Relaxed structures: F-43m CdS(111)A on R-3m Sb2Te2Se(0001)

4 cells of CdS(111)A on 4 of Sb2Te2Se(0001), with [01-1] along [1-210]; the film is strained by +1.3% and +1.3% in the plane and −1.3% along its normal. The learned potential PET-MAD placed the film on the substrate, for up to three pairs of terminations. DFT then relaxed up to 6 Å on each side of the interface, with the rest of the substrate held and the rest of the film rigid, and the same atoms of each slab alone.

The strained slab of F-43m CdS(111)A alone (28 Cd and 28 S atoms), relaxed in r2SCAN+rVV10:
56
Lattice="8.3982 0 0 -4.1991 7.273 0 0 0 34.56" pbc="T T F"
S -0.03 0.209 6.647
Cd 4.163 2.61 6.561
S -1.985 3.58 6.641
S 1.912 3.576 6.636
Cd -2.264 6.016 6.563
Cd 2.215 6.007 6.56
S 4.173 0.027 6.677
Cd 8.358 0.049 9.179
Cd 2.03 3.64 9.168
Cd 6.283 3.644 9.172
Cd 4.162 0.021 9.254
S 2.063 1.231 10.021
S 6.258 1.233 10.022
S -0.041 4.871 10.02
S 4.155 4.867 9.991
Cd 2.05 1.226 12.546
Cd 6.249 1.226 12.546
Cd -0.05 4.862 12.546
Cd 4.149 4.862 12.546
S -0.049 2.438 13.342
S 4.15 2.438 13.342
S -2.149 6.074 13.342
S 2.05 6.074 13.342
Cd -0.05 2.438 15.886
Cd 4.149 2.438 15.886
Cd -2.149 6.074 15.886
Cd 2.05 6.074 15.886
S 4.15 0.014 16.681
S 8.349 0.014 16.681
S 2.05 3.65 16.681
S 6.249 3.65 16.681
Cd 4.149 0.014 19.226
Cd 8.349 0.014 19.226
Cd 2.05 3.65 19.226
Cd 6.249 3.65 19.226
S 2.05 1.226 20.021
S 6.249 1.226 20.021
S -0.049 4.862 20.021
S 4.15 4.862 20.021
Cd 2.05 1.226 22.566
Cd 6.249 1.226 22.566
Cd -0.05 4.862 22.566
Cd 4.149 4.862 22.566
S -2.149 6.076 22.925
S -0.049 2.438 23.455
S 4.148 2.438 23.458
S 2.05 6.074 23.456
Cd -2.102 6.09 25.303
Cd 0.067 2.5 26.07
Cd 4.047 2.507 26.071
Cd 2.057 5.954 26.07
S -2.139 3.819 26.707
S -4.093 7.203 26.704
S -0.187 7.209 26.73
S 2.056 3.654 27.027
Cd -2.162 6.066 28

The interface (28 Cd, 28 S, 24 Sb, 12 Se and 24 Te atoms), relaxed in r2SCAN+rVV10:
116
Lattice="8.3982 0 0 -4.1991 7.273 0 0 0 64.8" pbc="T T F"
Te -2.095 3.635 6.633
Te 2.104 3.635 6.633
Te -4.194 7.272 6.633
Te 0.005 7.272 6.633
Sb 2.103 1.214 8.356
Sb 6.302 1.214 8.356
Sb 0.004 4.85 8.356
Sb 4.203 4.85 8.356
Se 0.006 2.427 10.153
Se 4.205 2.427 10.153
Se -2.094 6.063 10.153
Se 2.105 6.063 10.153
Sb 0 0 11.946
Sb 4.199 0 11.946
Sb -2.1 3.636 11.946
Sb 2.099 3.636 11.946
Te 2.099 1.212 13.681
Te 6.299 1.212 13.681
Te 0 4.849 13.681
Te 4.199 4.849 13.681
Te 0 2.424 16.79
Te 4.199 2.424 16.79
Te -2.1 6.061 16.79
Te 2.099 6.061 16.79
Sb 0 0 18.524
Sb 4.199 0 18.524
Sb -2.099 3.636 18.524
Sb 2.099 3.636 18.524
Se 2.099 1.212 20.306
Se 6.299 1.212 20.306
Se 0 4.849 20.306
Se 4.199 4.849 20.306
Sb 0 2.424 22.087
Sb 4.199 2.424 22.087
Sb -2.1 6.061 22.087
Sb 2.099 6.061 22.087
Te 0 0 23.821
Te 4.199 0 23.821
Te -2.099 3.636 23.821
Te 2.099 3.636 23.821
Te 2.099 1.212 26.93
Te 6.299 1.212 26.93
Te 0 4.849 26.93
Te 4.199 4.849 26.93
Sb 0 2.424 28.665
Sb 4.199 2.424 28.665
Sb -2.1 6.061 28.665
Sb 2.099 6.061 28.665
Se -2.111 3.715 30.418
Se -4.145 7.24 30.411
Se -0.077 7.24 30.417
Se 2.086 3.641 30.573
Sb 6.294 1.212 32.198
Sb 2.104 1.182 32.253
Sb -0.008 4.849 32.274
Sb 4.225 4.855 32.256
Te -0.096 2.373 33.934
Te 4.259 2.386 33.927
Te 2.093 6.162 33.935
Te -2.116 6.067 34.128
S 2.069 3.633 35.843
Cd 0.129 2.508 37.237
Cd 4.009 2.508 37.238
Cd 2.07 5.869 37.237
Cd -2.125 6.049 37.439
S 6.266 1.204 37.781
S 2.067 1.121 38.196
S -0.1 4.879 38.205
S 4.24 4.882 38.197
Cd 6.269 1.192 40.428
Cd 2.069 1.175 40.711
Cd -0.045 4.837 40.717
Cd 4.183 4.837 40.712
S 2.068 3.618 41.433
S 6.267 3.618 41.433
S -0.032 7.254 41.433
S 4.167 7.254 41.433
Cd 2.068 3.618 43.977
Cd 6.267 3.618 43.977
Cd -0.032 7.254 43.977
Cd 4.167 7.254 43.977
S -0.032 2.405 44.773
S 4.167 2.405 44.773
S -2.131 6.042 44.773
S 2.068 6.042 44.773
Cd -0.032 2.405 47.317
Cd 4.167 2.405 47.317
Cd -2.131 6.042 47.317
Cd 2.068 6.042 47.317
S 2.068 1.193 48.113
S 6.267 1.193 48.113
S -0.032 4.83 48.113
S 4.168 4.83 48.113
Cd 2.068 1.193 50.657
Cd 6.267 1.193 50.657
Cd -0.032 4.83 50.657
Cd 4.167 4.83 50.657
S 2.068 3.618 51.453
S 6.267 3.618 51.453
S -0.032 7.254 51.453
S 4.167 7.254 51.453
Cd 4.163 -0.001 54.002
Cd 2.081 3.61 54.002
Cd 6.248 3.611 54.003
Cd 4.164 7.257 53.976
S -0.034 2.419 54.794
S 4.165 2.406 54.756
S -2.126 6.038 54.792
S 2.056 6.037 54.79
Cd -0.036 1.939 57.286
Cd 4.166 2.407 57.328
Cd -2.542 6.281 57.287
Cd 2.475 6.277 57.281
S 2.108 1.224 58.237
S 6.22 1.216 58.239
S 4.165 4.78 58.241

The strained slab of F-43m CdS(111)A alone (28 Cd and 28 S atoms), relaxed in r2SCAN+rVV10:
56
Lattice="8.3982 0 0 -4.1991 7.273 0 0 0 35.84" pbc="T T F"
S 2.06 3.609 6.605
Cd 0.183 2.527 8.065
Cd 3.935 2.527 8.064
Cd 2.06 5.775 8.064
S 6.254 1.186 8.628
Cd -2.137 6.034 9.026
S 2.056 1.174 9.204
S -0.05 4.827 9.208
S 4.17 4.83 9.203
Cd 6.256 1.178 11.305
Cd 2.055 1.182 11.72
Cd -0.041 4.812 11.722
Cd 4.151 4.812 11.718
S 2.054 3.603 12.412
S 6.253 3.603 12.412
S -0.046 7.24 12.412
S 4.153 7.24 12.412
Cd 2.054 3.603 14.956
Cd 6.253 3.603 14.956
Cd -0.046 7.24 14.956
Cd 4.153 7.24 14.956
S -0.046 2.391 15.752
S 4.153 2.391 15.752
S -2.145 6.028 15.752
S 2.054 6.028 15.752
Cd -0.046 2.391 18.296
Cd 4.153 2.391 18.296
Cd -2.145 6.028 18.296
Cd 2.054 6.028 18.296
S 2.054 1.179 19.092
S 6.253 1.179 19.092
S -0.046 4.816 19.092
S 4.154 4.816 19.092
Cd 2.054 1.179 21.636
Cd 6.253 1.179 21.636
Cd -0.046 4.816 21.636
Cd 4.153 4.816 21.636
S 2.054 3.603 22.432
S 6.253 3.603 22.432
S -0.046 7.24 22.432
S 4.153 7.24 22.432
Cd 2.067 3.596 24.981
Cd 6.234 3.596 24.982
Cd 4.15 7.243 24.955
Cd -0.05 7.258 24.981
S 4.151 2.392 25.735
S -0.048 2.405 25.773
S -2.14 6.024 25.771
S 2.042 6.023 25.77
Cd -0.05 1.925 28.265
Cd 4.152 2.393 28.307
Cd -2.556 6.267 28.266
Cd 2.461 6.262 28.261
S 2.094 1.209 29.216
S 6.206 1.202 29.218
S 4.151 4.766 29.22
